Relaxed structures from a DFT study of interstitial H in amorphous In-Ga-Zn oxide (In:Ga:Zn = 1:3:2)

They can include metastable forms and reference structures, such as a clean host or a free molecule. Learned potentials proposed many of the starting structures, and made any amorphous part.

A periodic cell (Ga36HIn12O96Zn24, charge -1), relaxed in HSE06:
169
Lattice="12.777 0 0 0 12.777 0 0 0 12.777" pbc="T T T"
O 10.251 9.024 0.04
O 7.383 0.784 0.056
O 2.756 7.19 0.235
Ga 6.837 2.546 0.338
O 0.503 9.444 0.291
O 8.773 11.254 0.333
O 10.319 1.147 0.361
O 0.678 12.62 0.357
O 5.174 8.329 0.676
Ga 2.384 5.223 0.772
O 3.677 0.918 0.973
O 3.17 10.101 1.013
O 1.455 3.083 1.139
Zn 1.347 10.962 1.117
Ga 7.41 12.175 1.247
O 9.825 6.294 1.257
O 5.811 11.309 1.276
Zn 8.287 5.091 1.378
In 11.778 5.675 1.38
Zn 1.719 1.013 1.519
Ga 6.812 7.845 1.52
Ga 3.513 8.394 1.531
O 6.642 6.012 1.643
O 3.809 4.684 1.749
Zn 4.195 2.734 1.839
Zn 11.352 0.515 1.93
O 1.015 5.801 1.91
In 9.76 9.889 1.898
O 6.171 2.576 2.055
O 11.275 11.366 2.211
In 4.049 11.858 2.235
O 8.028 8.911 2.523
O 11.482 3.925 2.607
Ga 0.425 3.257 2.667
O 0.216 1.409 2.832
O 8.588 3.844 2.804
O 1.992 12.045 2.754
O 8.04 11.905 2.932
In 4.99 5.875 3.009
O 3.307 7.425 3.043
O 10.171 1.238 3.315
O 11.191 8.946 3.254
Ga 10.078 3.008 3.414
Ga 7.012 3.231 3.539
O 5.977 7.78 3.496
O 3.381 2.401 3.64
O 3.78 10.29 3.683
O 5.224 12.723 3.744
Ga 11.793 10.626 3.807
In 1.51 6.361 3.92
O 12.133 6.388 4.094
Ga 6.656 11.717 4.125
O 1.049 4.071 4.179
O 5.946 4.533 4.264
Zn 4.456 8.682 4.33
Ga 7.465 8.574 4.374
Zn 9.278 12.75 4.358
Zn 0.883 0.741 4.469
Ga 2.354 11.089 4.479
O 0.615 10.442 4.636
Ga 2.806 3.729 4.72
Ga 10.861 7.803 4.68
Zn 4.166 1.111 4.862
O 7.725 2.3 4.937
O 3.36 5.472 4.861
O 9.176 8.783 5.027
O 10.565 11.392 5.002
O 6.586 10.132 5.091
O 10.331 3.533 5.199
Ga 11.481 5.03 5.218
O 2.473 0.065 5.358
O 10.107 6.271 5.447
O 7.646 12.453 5.553
O 1.56 7.431 5.702
O 12.542 1.366 5.908
Zn 6.251 5.101 6.016
O 7.214 7.297 5.977
Zn 0.735 9.125 6.137
Ga 9.976 10.076 6.132
O 5.248 1.932 6.22
Ga 8.774 3.219 6.185
O 4.479 8.195 6.174
O 11.405 8.818 6.279
O 2.722 10.511 6.29
O 2.45 3.148 6.444
Ga 6.877 1.14 6.493
Ga 0.634 2.828 6.67
O 12.494 4.444 6.653
O 8.032 4.793 6.734
Ga 8.774 6.497 6.651
In 3.159 6.586 6.785
Ga 6.974 10.945 6.848
Ga 2.439 12.192 7.215
Ga 5.974 7.77 7.268
O 8.221 1.987 7.43
O 5.152 5.876 7.4
Ga 3.862 9.608 7.43
O 8.673 10.443 7.369
Ga 12.002 0.471 7.498
Zn 4.072 2.677 7.56
O 6.336 12.469 7.734
O 5.814 9.707 7.778
O 0.71 12.115 7.753
O 11.083 11.582 7.995
O 3.258 0.883 8.11
O 9.506 7.197 8.123
O 0.626 9.213 8.086
Zn 11.219 8.071 8.246
Zn 0.264 5.215 8.289
O 10.724 1.495 8.388
O 0.412 2.059 8.358
O 3.133 8.229 8.368
O 2.04 5.943 8.501
O 3.484 11.097 8.625
Ga 12.603 10.735 8.752
Zn 4.773 12.582 8.839
O 5.093 3.623 8.975
O 6.451 7.43 9.029
Ga 1.413 7.738 8.995
Zn 8.916 1.484 9.161
Ga 5.74 5.541 9.24
O 12.421 6.857 9.193
Zn 2.074 1.859 9.328
H 2.583 3.484 9.275
In 9.519 10.823 9.267
Ga 11.642 2.563 9.545
Zn 8.378 7.162 9.699
O 11.235 9.567 9.675
Zn 6.26 9.372 9.761
O 12.531 4.16 9.87
O 7.446 5.224 9.918
Zn 2.89 4.911 10.08
O 8.329 9.288 10.053
O 7.4 2.239 10.305
Ga 5.583 2.621 10.395
O 9.959 3.173 10.414
In 2.657 10.264 10.358
O 0.708 11.248 10.388
O 8.85 12.574 10.371
O 5.05 0.8 10.528
O 4.486 5.853 10.547
Ga 8.27 3.864 10.718
O 1.556 8.475 10.702
O 4.46 9.117 10.806
In 11.608 5.713 10.88
Zn 6.912 0.052 11.009
O 12.315 1.626 11.034
O 9.715 6.479 11.049
O 2.207 1.609 11.23
O 6.512 10.919 11.172
O 11.197 11.718 11.531
Ga 0.044 12.679 11.452
Zn 4.385 7.368 11.624
In 11.806 9.732 11.668
O 3.462 11.668 11.668
O 1.92 4.854 11.809
Ga 3.649 0.701 11.88
In 0.768 3.134 11.908
Zn 8.059 9.816 11.894
Ga 9.684 12.589 12.096
O 5.326 2.938 12.165
Zn 10.296 2.898 12.417
O 12.359 6.922 12.409
Ga 1.144 7.848 12.395
In 4.944 10.34 12.435
O 11.714 4.222 12.54
O 8.281 3.69 12.631
Ga 9.45 7.378 12.605
O 7.729 8.042 12.652

A periodic cell (Ga36HIn12O96Zn24, charge +1), relaxed in r2SCAN:
169
Lattice="12.777 0 0 0 12.777 0 0 0 12.777" pbc="T T T"
O 2.787 7.206 0.259
O 0.532 9.51 0.298
O 8.844 11.354 0.339
O 10.307 1.24 0.355
Ga 6.79 2.566 0.358
H 2.844 10.437 0.37
O 0.492 12.72 0.467
Ga 2.361 5.126 0.794
O 5.142 8.461 0.779
O 3.568 0.822 1.001
O 1.426 3.204 1.067
Ga 7.441 12.27 1.229
Zn 8.243 5.114 1.329
O 9.747 6.377 1.274
O 2.908 10.125 1.312
O 5.796 11.421 1.285
In 11.721 5.78 1.403
Zn 1.681 1.099 1.499
Zn 0.77 11.057 1.489
O 6.608 6.053 1.63
Ga 6.808 7.898 1.595
Ga 3.48 8.377 1.595
Zn 11.465 0.588 1.838
Zn 4.246 2.748 1.772
O 3.782 4.692 1.845
O 1.002 5.866 1.873
In 9.841 9.956 1.9
O 6.193 2.465 2.094
O 11.541 11.386 2.21
In 4.011 11.919 2.337
O 8.096 8.972 2.527
Ga 0.452 3.386 2.659
O 8.613 3.796 2.689
O 11.51 4.054 2.665
O 0.276 1.551 2.83
O 8.074 11.973 2.922
O 1.872 12.082 2.919
In 5.036 5.879 3.119
O 3.315 7.478 3.141
O 10.267 1.245 3.258
Ga 10.121 3.02 3.349
O 11.248 9.008 3.251
Ga 7.074 3.194 3.518
O 6.043 7.839 3.504
O 3.407 2.345 3.608
O 3.84 10.33 3.748
O 5.248 0.017 3.821
In 1.55 6.4 3.949
Ga 11.852 10.659 3.901
O 1.153 4.187 4.139
O 12.177 6.492 4.12
Ga 6.688 11.764 4.12
Zn 9.31 0.058 4.338
O 6.017 4.465 4.282
Zn 1.094 0.76 4.362
Zn 4.538 8.715 4.382
Ga 7.591 8.674 4.366
Ga 2.899 3.754 4.63
Ga 2.379 11.053 4.563
Ga 10.859 7.886 4.711
O 0.663 10.345 4.725
O 7.805 2.268 4.935
O 3.514 5.469 4.859
Zn 4.241 1.203 4.963
O 9.293 9.023 5.023
O 10.375 3.551 5.145
O 6.603 10.176 5.095
O 10.685 11.555 5.053
Ga 11.499 5.081 5.168
O 2.598 0.042 5.421
O 10.076 6.302 5.367
O 7.689 12.499 5.565
O 1.64 7.317 5.84
O 12.71 1.322 5.871
O 7.362 7.435 5.905
Ga 8.867 3.23 6.159
Zn 6.056 4.448 6.181
O 4.564 8.115 6.231
Zn 0.797 9.013 6.2
O 5.38 2.251 6.3
O 11.474 8.829 6.33
Ga 10.121 10.232 6.252
O 2.512 3.155 6.352
O 2.746 10.444 6.359
Ga 6.948 1.217 6.526
Ga 0.707 2.836 6.64
O 12.504 4.433 6.606
Ga 8.746 6.403 6.604
O 7.966 4.733 6.679
Ga 7.024 11.071 6.825
In 3.282 6.438 6.856
Ga 6.2 8.069 7.111
Ga 11.979 0.256 7.219
Ga 2.476 12.143 7.242
O 8.353 2.003 7.449
O 8.67 10.484 7.403
Ga 3.87 9.532 7.496
Zn 3.974 2.691 7.578
O 5.002 5.279 7.582
O 6.337 12.582 7.723
O 5.851 9.833 7.763
O 11.116 11.401 7.771
O 0.743 12.173 7.864
O 3.35 0.811 8.056
O 9.531 7.087 8.081
Zn 11.197 8.039 8.194
O 0.8 9.223 8.152
O 10.963 1.386 8.276
Zn 0.244 5.165 8.276
O 0.727 2.407 8.442
O 3.221 8.109 8.451
O 2.063 5.801 8.578
O 3.533 11.041 8.7
O 6.486 7.496 8.83
Ga 12.669 10.695 8.765
Zn 4.819 12.547 8.889
Ga 1.449 7.645 9.015
Zn 9.138 1.461 9.097
O 12.433 6.864 9.141
Ga 5.793 5.798 9.211
In 9.536 10.84 9.282
Zn 2.215 1.678 9.387
Ga 11.838 2.507 9.408
O 3.777 3.149 9.518
Zn 8.424 7.183 9.646
O 11.254 9.575 9.628
Zn 6.342 9.437 9.733
O 7.441 5.245 9.787
O 12.365 4.216 9.893
O 8.348 9.26 10.046
Zn 2.978 4.928 10.102
O 6.894 2.312 10.217
O 9.716 2.975 10.297
In 2.699 10.094 10.347
O 8.894 12.661 10.31
O 0.753 11.149 10.446
Ga 8.041 3.755 10.582
O 4.612 5.833 10.598
O 4.863 0.629 10.702
Ga 5.106 2.542 10.653
O 1.627 8.335 10.75
O 4.627 9.066 10.811
Zn 6.931 0.219 10.923
In 11.517 5.836 10.851
O 12.268 1.686 11.021
O 9.639 6.585 11.062
O 6.636 11.036 11.081
O 1.988 1.079 11.192
O 11.267 11.816 11.425
Ga 0.242 12.766 11.423
In 11.863 9.819 11.634
Zn 4.355 7.354 11.665
O 1.953 4.803 11.765
In 0.533 3.281 11.905
Zn 8.204 9.9 11.883
O 3.397 11.294 11.941
Ga 3.494 0.359 11.969
Ga 9.771 12.674 12.049
Zn 10.135 2.95 12.309
O 5.112 2.917 12.429
O 12.32 6.972 12.417
In 5.243 10.292 12.417
O 8.147 3.729 12.524
O 11.525 4.315 12.53
Ga 1.129 7.85 12.473
Ga 9.375 7.467 12.627
O 7.661 8.178 12.683
O 7.391 0.844 12.768
O 10.236 9.115 12.763

A periodic cell (Ga36HIn12O96Zn24, charge +1), relaxed in HSE06:
169
Lattice="12.777 0 0 0 12.777 0 0 0 12.777" pbc="T T T"
O 10.241 9.115 0.009
O 0.512 9.51 0.223
O 10.33 1.25 0.336
O 2.782 7.218 0.259
O 8.857 11.366 0.338
Ga 6.781 2.563 0.355
H 2.845 10.424 0.396
O 0.488 12.71 0.485
Ga 2.367 5.145 0.792
O 3.557 0.813 1.005
O 5.176 8.631 0.957
O 1.405 3.208 1.066
O 5.773 11.5 1.234
Ga 7.441 12.277 1.218
Zn 8.23 5.136 1.346
O 9.758 6.382 1.271
O 2.816 10.1 1.332
In 11.721 5.776 1.385
Zn 1.679 1.087 1.516
Zn 0.788 11.037 1.478
O 6.606 6.088 1.644
Ga 6.804 7.931 1.631
Ga 3.488 8.378 1.592
Zn 11.468 0.578 1.837
Zn 4.247 2.751 1.778
O 3.779 4.695 1.84
O 0.993 5.878 1.862
In 9.847 9.94 1.913
O 6.196 2.476 2.09
O 11.542 11.363 2.212
In 4.013 11.903 2.335
O 11.512 4.049 2.633
O 8.112 8.984 2.558
Ga 0.45 3.384 2.662
O 8.613 3.803 2.688
O 0.283 1.555 2.849
O 8.058 11.988 2.913
O 1.888 12.086 2.928
In 5.039 5.881 3.107
O 3.325 7.455 3.127
O 10.267 1.258 3.247
Ga 10.125 3.032 3.338
O 11.248 8.998 3.265
Ga 7.075 3.204 3.513
O 3.412 2.352 3.613
O 6.073 7.817 3.556
O 3.835 10.321 3.743
O 5.234 12.767 3.824
In 1.555 6.399 3.943
Ga 11.856 10.645 3.902
O 1.155 4.199 4.125
O 12.188 6.487 4.146
Ga 6.692 11.772 4.122
Zn 9.317 0.052 4.317
O 6.014 4.472 4.266
Zn 1.09 0.754 4.38
Zn 4.548 8.706 4.366
Ga 7.605 8.67 4.392
Ga 2.892 3.756 4.627
Ga 2.384 11.05 4.559
Ga 10.876 7.88 4.73
O 0.667 10.35 4.725
O 7.804 2.286 4.93
O 3.506 5.463 4.857
Zn 4.241 1.195 4.95
O 9.31 9.002 5.043
O 10.678 11.537 5.035
O 10.38 3.562 5.131
O 6.63 10.189 5.1
Ga 11.508 5.083 5.187
O 2.594 0.025 5.427
O 10.102 6.306 5.408
O 7.69 12.512 5.557
O 1.658 7.326 5.82
O 12.718 1.316 5.907
O 7.387 7.447 5.945
Ga 8.873 3.233 6.145
Zn 6.074 4.464 6.165
O 4.574 8.125 6.226
Zn 0.815 9.015 6.208
Ga 10.128 10.23 6.244
O 5.391 2.232 6.296
O 2.509 3.132 6.336
O 11.485 8.836 6.347
O 2.742 10.432 6.361
Ga 6.963 1.218 6.529
O 12.506 4.422 6.614
Ga 8.759 6.402 6.626
Ga 0.715 2.836 6.659
O 7.982 4.733 6.675
In 3.289 6.441 6.833
Ga 7.033 11.075 6.819
Ga 6.196 8.07 7.118
Ga 2.472 12.122 7.237
Ga 11.995 0.261 7.256
O 8.386 1.993 7.429
O 8.686 10.507 7.393
Ga 3.873 9.522 7.493
Zn 3.97 2.65 7.557
O 5.01 5.299 7.551
O 6.354 12.578 7.722
O 5.856 9.837 7.759
O 11.131 11.408 7.77
O 0.755 12.176 7.901
O 3.359 0.779 8.041
O 9.542 7.065 8.11
Zn 11.193 8.042 8.207
O 0.821 9.225 8.179
O 10.996 1.387 8.322
Zn 0.221 5.185 8.279
O 3.238 8.074 8.415
O 0.76 2.434 8.463
O 2.048 5.793 8.546
O 3.527 11.023 8.698
O 6.475 7.5 8.837
Ga 12.667 10.689 8.772
Zn 4.825 12.528 8.875
Ga 1.473 7.636 9.002
Zn 9.153 1.486 9.103
Ga 5.772 5.801 9.192
O 12.448 6.891 9.166
In 9.528 10.85 9.266
Zn 2.224 1.621 9.388
Ga 11.887 2.51 9.424
O 3.774 3.091 9.507
O 11.243 9.6 9.635
Zn 8.405 7.184 9.653
Zn 6.342 9.44 9.733
O 7.404 5.245 9.798
O 12.318 4.241 9.885
O 8.355 9.282 10.045
Zn 2.935 4.84 10.05
O 6.88 2.311 10.209
O 9.678 2.985 10.317
O 8.904 12.652 10.304
In 2.685 10.153 10.367
O 4.529 5.815 10.509
O 0.746 11.113 10.459
Ga 8.006 3.759 10.588
O 4.874 0.595 10.706
Ga 5.1 2.505 10.65
In 11.483 5.856 10.839
O 1.846 8.232 10.76
O 4.613 9.102 10.792
Zn 6.941 0.205 10.939
O 12.341 1.72 11.037
O 9.625 6.611 11.075
O 6.635 11.021 11.098
O 2.016 0.943 11.155
Zn 3.941 7.394 11.305
O 11.285 11.857 11.417
Ga 0.272 12.771 11.441
In 11.808 9.864 11.64
O 1.952 4.794 11.764
In 0.483 3.346 11.946
Zn 8.202 9.911 11.886
Ga 3.522 0.32 11.99
O 3.414 11.258 11.991
Ga 9.773 12.687 12.046
Zn 10.088 2.963 12.315
O 5.107 2.887 12.418
O 12.34 6.948 12.393
In 5.262 10.257 12.427
O 8.116 3.744 12.529
O 11.483 4.34 12.518
Ga 1.121 7.855 12.459
Ga 9.358 7.479 12.643
O 7.665 8.212 12.72
O 7.425 0.859 12.765

A periodic cell (Ga36HIn12O96Zn24, charge +1), relaxed in r2SCAN:
169
Lattice="12.777 0 0 0 12.777 0 0 0 12.777" pbc="T T T"
O 10.191 9.042 0.001
O 1.014 12.653 0.127
O 10.415 1.197 0.329
Ga 6.909 2.516 0.325
O 2.803 7.254 0.302
O 0.511 9.498 0.33
O 8.801 11.278 0.356
O 5.165 8.435 0.749
Ga 2.371 5.214 0.813
O 3.152 10.226 0.952
O 3.596 0.88 1.132
O 1.452 3.213 1.169
Ga 7.44 12.233 1.23
O 9.771 6.332 1.275
Zn 1.206 11.016 1.261
O 5.829 11.404 1.3
Zn 8.244 5.112 1.356
In 11.749 5.786 1.385
Zn 4.348 2.81 1.559
O 6.601 6.027 1.635
Ga 6.8 7.874 1.561
Ga 3.5 8.528 1.621
O 3.81 4.687 1.797
O 0.999 5.909 1.892
In 9.822 9.945 1.877
Zn 11.351 0.596 1.956
O 6.248 2.433 2.061
Zn 2.039 1.314 2.215
O 11.464 11.434 2.156
In 4.048 11.836 2.296
O 8.071 8.957 2.497
O 11.45 4.045 2.631
Ga 0.369 3.376 2.661
O 8.571 3.852 2.764
O 1.911 12.047 2.825
O 0.209 1.501 2.887
O 8.079 11.984 2.922
In 5.003 5.895 3.08
O 3.323 7.463 3.089
O 11.244 9 3.206
O 10.191 1.304 3.321
Ga 10.072 3.08 3.413
O 3.321 2.319 3.55
Ga 7.029 3.199 3.53
O 6.035 7.82 3.508
O 3.712 10.183 3.611
Ga 11.858 10.665 3.794
In 1.548 6.412 3.943
O 5.171 12.682 3.868
O 12.174 6.49 4.132
Ga 6.695 11.762 4.108
O 1.077 4.162 4.15
O 5.95 4.467 4.278
Ga 7.568 8.656 4.344
Zn 9.323 0.023 4.358
Zn 4.52 8.68 4.389
Zn 0.806 0.698 4.525
Ga 2.348 11.039 4.493
Ga 2.83 3.732 4.615
Ga 10.857 7.89 4.675
O 0.636 10.358 4.679
O 3.454 5.446 4.846
Zn 4.147 1.15 4.925
O 7.773 2.312 4.96
O 9.275 9.002 4.983
O 10.704 11.524 5.019
O 6.584 10.165 5.072
O 10.368 3.588 5.198
Ga 11.507 5.111 5.224
O 2.442 0.038 5.358
O 10.078 6.324 5.38
O 7.718 12.489 5.531
O 1.641 7.34 5.818
O 12.521 1.383 5.95
O 7.33 7.431 5.933
Zn 6.118 4.75 6.127
O 5.302 2.074 6.231
Ga 8.841 3.26 6.192
O 4.552 8.122 6.229
Zn 0.767 9.021 6.158
Ga 10.114 10.211 6.216
O 2.476 3.114 6.336
O 11.462 8.822 6.305
O 2.766 10.465 6.281
Ga 6.95 1.211 6.472
Ga 8.766 6.465 6.625
Ga 0.67 2.844 6.681
O 12.509 4.459 6.655
O 7.988 4.79 6.708
Ga 7.031 11.031 6.79
In 3.258 6.453 6.865
Ga 6.17 8.072 7.151
Ga 2.394 12.131 7.198
Ga 11.889 0.267 7.303
O 8.655 10.409 7.37
O 8.327 2.009 7.45
Zn 4.011 2.677 7.513
Ga 3.829 9.539 7.474
O 5.061 5.424 7.566
O 6.411 12.554 7.675
O 5.812 9.852 7.767
O 11.039 11.386 7.792
O 0.659 12.108 7.761
O 3.252 0.816 8.019
O 9.538 7.143 8.1
O 0.763 9.202 8.11
Zn 11.24 8.018 8.187
Zn 0.302 5.152 8.326
O 10.901 1.349 8.401
O 0.689 2.331 8.449
O 3.201 8.105 8.42
O 2.107 5.793 8.62
O 3.451 11.047 8.635
Zn 4.789 12.517 8.607
Ga 12.617 10.657 8.725
O 6.468 7.557 8.886
Ga 1.464 7.672 9.039
Zn 9.042 1.515 9.154
O 12.466 6.851 9.16
Ga 5.805 5.845 9.257
In 9.489 10.787 9.27
Zn 2.275 1.804 9.383
O 3.963 3.235 9.411
Ga 11.815 2.497 9.476
O 11.237 9.549 9.634
Zn 8.443 7.216 9.68
O 7.47 5.308 9.824
Zn 6.252 9.459 9.782
O 12.457 4.171 9.929
O 8.307 9.261 10.07
O 7.014 2.381 10.245
Zn 3.042 4.939 10.167
O 9.796 3.012 10.326
O 8.899 12.624 10.323
O 5.123 0.588 10.369
In 2.642 10.249 10.394
O 0.678 11.22 10.37
Ga 5.178 2.506 10.604
Ga 8.119 3.835 10.62
O 4.637 5.915 10.649
O 1.539 8.47 10.739
O 4.476 9.156 10.839
Zn 6.98 0.095 10.889
In 11.601 5.788 10.881
H 4.479 12.738 10.882
O 12.359 1.604 11.023
O 9.703 6.526 11.047
O 6.563 10.956 11.187
O 2.339 1.881 11.274
Ga 12.708 12.624 11.412
O 3.556 11.838 11.524
O 11.156 11.661 11.598
In 11.818 9.629 11.65
O 1.955 4.908 11.799
Zn 4.436 7.417 11.773
In 0.714 3.209 11.936
Zn 8.085 9.82 11.93
Ga 9.663 12.644 12.115
Ga 2.7 0.467 12.348
Zn 10.237 2.949 12.339
O 5.233 2.847 12.39
O 12.337 7.038 12.396
O 11.657 4.28 12.543
Ga 1.186 7.878 12.473
In 4.984 10.405 12.459
O 8.251 3.725 12.562
Ga 9.375 7.388 12.613
O 7.654 8.047 12.642
O 7.535 0.794 12.733

A periodic cell (Ga36HIn12O96Zn24, charge +1), relaxed in HSE06:
169
Lattice="12.777 0 0 0 12.777 0 0 0 12.777" pbc="T T T"
O 10.216 9.036 0.023
O 1.037 12.643 0.121
O 10.395 1.192 0.331
Ga 6.896 2.514 0.332
O 2.788 7.247 0.286
O 0.508 9.497 0.305
O 8.8 11.274 0.348
O 5.173 8.42 0.731
Ga 2.364 5.213 0.812
O 3.166 10.194 0.95
O 3.602 0.866 1.138
O 1.442 3.195 1.177
Zn 1.256 10.999 1.227
Ga 7.43 12.215 1.222
O 9.798 6.313 1.256
O 5.821 11.386 1.282
Zn 8.253 5.112 1.363
In 11.763 5.746 1.36
Zn 4.34 2.806 1.557
O 6.611 6.037 1.638
Ga 6.807 7.876 1.556
Ga 3.511 8.493 1.596
O 3.812 4.692 1.778
O 0.997 5.891 1.901
In 9.814 9.929 1.879
Zn 11.317 0.592 1.969
O 6.244 2.482 2.068
Zn 2.04 1.283 2.229
O 11.396 11.427 2.18
In 4.055 11.808 2.29
O 8.068 8.959 2.501
O 11.451 4.022 2.612
Ga 0.365 3.352 2.669
O 8.571 3.871 2.788
O 1.937 12.027 2.801
O 0.209 1.48 2.901
O 8.057 11.989 2.914
In 5.003 5.893 3.049
O 3.332 7.44 3.068
O 11.221 8.99 3.216
O 10.18 1.318 3.338
Ga 10.069 3.093 3.426
Ga 7.022 3.234 3.544
O 6.033 7.819 3.504
O 3.307 2.323 3.555
O 3.702 10.179 3.619
Ga 11.833 10.65 3.797
O 5.162 12.658 3.847
In 1.547 6.392 3.944
Ga 6.691 11.764 4.109
O 1.062 4.146 4.153
O 12.187 6.476 4.16
Zn 9.316 0.011 4.347
O 5.956 4.519 4.283
Ga 7.554 8.647 4.343
Zn 4.502 8.662 4.374
Ga 2.336 11.041 4.481
Zn 0.773 0.706 4.557
Ga 2.809 3.724 4.628
Ga 10.867 7.871 4.677
O 0.62 10.378 4.664
Zn 4.138 1.129 4.899
O 3.424 5.438 4.851
O 7.75 2.349 4.976
O 9.255 8.941 5.005
O 10.668 11.492 5.013
O 6.606 10.171 5.073
O 10.367 3.595 5.206
Ga 11.515 5.104 5.246
O 2.418 0.029 5.348
O 10.094 6.318 5.396
O 7.703 12.502 5.523
O 1.659 7.361 5.789
O 7.302 7.394 5.942
O 12.504 1.385 5.987
Zn 6.188 4.93 6.1
Zn 0.767 9.031 6.145
O 5.28 1.996 6.229
Ga 8.832 3.274 6.199
O 4.548 8.135 6.224
Ga 10.092 10.18 6.199
O 2.46 3.094 6.338
O 11.458 8.826 6.289
O 2.746 10.468 6.277
Ga 6.95 1.212 6.477
Ga 8.79 6.5 6.633
Ga 0.662 2.841 6.706
O 12.515 4.457 6.669
O 8.026 4.818 6.735
Ga 7.036 11.033 6.788
In 3.251 6.473 6.856
Ga 6.153 8.066 7.159
Ga 2.383 12.128 7.189
Ga 11.886 0.275 7.343
O 8.33 2.012 7.445
O 8.664 10.427 7.364
Zn 4.006 2.643 7.495
Ga 3.826 9.548 7.456
O 5.087 5.513 7.552
O 6.43 12.544 7.684
O 5.81 9.852 7.754
O 11.045 11.398 7.815
O 0.658 12.11 7.767
O 3.244 0.796 8.019
O 9.547 7.202 8.095
O 0.717 9.188 8.104
Zn 11.271 8.041 8.199
Zn 0.307 5.159 8.337
O 10.903 1.357 8.435
O 3.182 8.121 8.393
O 0.688 2.329 8.469
O 2.114 5.807 8.61
O 3.451 11.041 8.624
Zn 4.793 12.515 8.593
Ga 12.619 10.666 8.734
O 6.483 7.582 8.896
Ga 1.464 7.682 9.035
Zn 9.036 1.535 9.163
O 12.476 6.854 9.175
Ga 5.82 5.872 9.257
In 9.496 10.798 9.257
Zn 2.281 1.793 9.385
O 3.972 3.22 9.398
Ga 11.823 2.501 9.496
Zn 8.464 7.235 9.681
O 11.243 9.576 9.66
O 7.471 5.323 9.837
Zn 6.257 9.471 9.771
O 12.439 4.18 9.922
O 8.323 9.29 10.069
O 7.013 2.394 10.239
Zn 3.051 4.932 10.155
O 9.779 3.026 10.336
O 8.906 12.616 10.332
O 5.134 0.579 10.361
In 2.651 10.263 10.384
O 0.696 11.24 10.361
Ga 5.185 2.498 10.595
Ga 8.106 3.845 10.632
O 4.638 5.918 10.631
O 1.565 8.482 10.726
O 4.47 9.162 10.834
Zn 6.986 0.08 10.906
In 11.607 5.786 10.882
H 4.498 12.742 10.872
O 12.367 1.613 11.043
O 9.729 6.546 11.046
O 6.553 10.944 11.191
O 2.332 1.863 11.275
Ga 12.732 12.634 11.414
O 3.562 11.83 11.526
O 11.181 11.679 11.614
In 11.802 9.662 11.663
O 1.97 4.876 11.802
Zn 4.424 7.42 11.751
Zn 8.08 9.819 11.927
In 0.727 3.198 11.954
Ga 9.672 12.632 12.115
Zn 10.232 2.941 12.332
Ga 2.721 0.465 12.351
O 5.231 2.831 12.379
O 12.365 7.001 12.398
Ga 1.182 7.885 12.445
O 11.667 4.263 12.53
In 4.977 10.395 12.45
O 8.234 3.721 12.569
Ga 9.399 7.389 12.617
O 7.506 0.789 12.748
O 7.683 8.05 12.654
